Relaxed point defects in Ca4SiTe2 (I-42d)

Each is one defect in a periodic cell, named by the atoms that it adds and removes. Nearby atoms may have rearranged, and its site needn't be the most stable one. Unless it was free, the lattice is the bulk crystal's, which may come from another functional.

One Te vacancy (Ca40Si10Te19), relaxed in r2SCAN:
69
Lattice="-9.256 -9.256 0 0 9.256 9.5385 -13.8841 -4.628 -14.3078" pbc="T T T"
Si -13.875 -4.615 -14.285
Ca -14.48 -6.378 -11.533
Ca -13.337 -2.886 -11.525
Te -16.236 -3.629 -10.72
Ca -19.131 -12.134 -9.985
Ca -17.919 -6.402 -9.953
Si -18.509 -9.287 -9.604
Ca -21.388 -8.647 -9.202
Te -14.909 -6.94 -8.351
Te -12.88 -2.307 -8.352
Ca -12.134 -5.225 -7.55
Ca -15.635 -4.021 -7.539
Si -18.515 -4.594 -7.079
Ca -9.856 -1.757 -6.797
Ca -17.916 -7.48 -6.739
Te -16.206 -10.255 -5.965
Te -11.567 1.012 -5.996
Te -16.206 -1.018 -5.94
Ca -14.481 -7.499 -5.158
Ca -13.268 -1.741 -5.168
Ca -14.469 1.757 -5.155
Si -13.865 -4.622 -4.78
Ca -10.991 -5.219 -4.392
Ca -16.713 -4.004 -4.38
Ca -7.502 -4.021 -4.371
Ca -20.205 -4.98 -4.319
Te -17.493 -6.913 -3.573
Te -10.257 -2.295 -3.58
Ca -11.013 -8.65 -2.782
Ca -16.711 -0.614 -2.768
Ca -7.511 -0.578 -2.76
Ca -11.004 0.652 -2.812
Si -13.859 0.006 -2.38
Si -4.63 -0.007 -2.379
Ca -14.498 -6.387 -1.989
Ca -13.273 -2.88 -2.005
Te -11.592 -5.637 -1.202
Te -6.934 -3.657 -1.163
Te -16.205 -3.606 -1.207
Te -11.561 3.656 -1.215
Ca -8.702 -6.371 -0.391
Ca -9.854 -2.872 -0.394
Ca -8.654 2.884 -0.377
Si -9.249 0.003 0.001
Ca -15.632 -0.608 0.393
Ca -6.389 -0.65 0.428
Ca -12.128 0.587 0.374
Ca -2.893 0.586 0.383
Te -12.868 -2.322 1.192
Te -3.607 -2.337 1.189
Te -5.648 2.299 1.2
Ca -6.322 -4.272 1.939
Ca -12.14 -5.237 2.002
Ca -6.381 5.222 1.998
Si -9.248 -4.641 2.37
Si -9.257 4.623 2.379
Ca -9.846 -1.758 2.773
Ca -8.653 1.742 2.776
Te -6.943 -1.018 3.612
Te -11.573 1.01 3.567
Ca -13.287 -1.745 4.381
Ca -5.25 1.76 4.42
Si -4.63 4.635 4.78
Ca -1.757 4.029 5.17
Te -10.274 -2.313 5.965
Te -8.248 2.312 5.965
Ca -7.505 -0.607 6.822
Ca -4.025 6.374 7.54
Ca -5.247 2.883 7.606
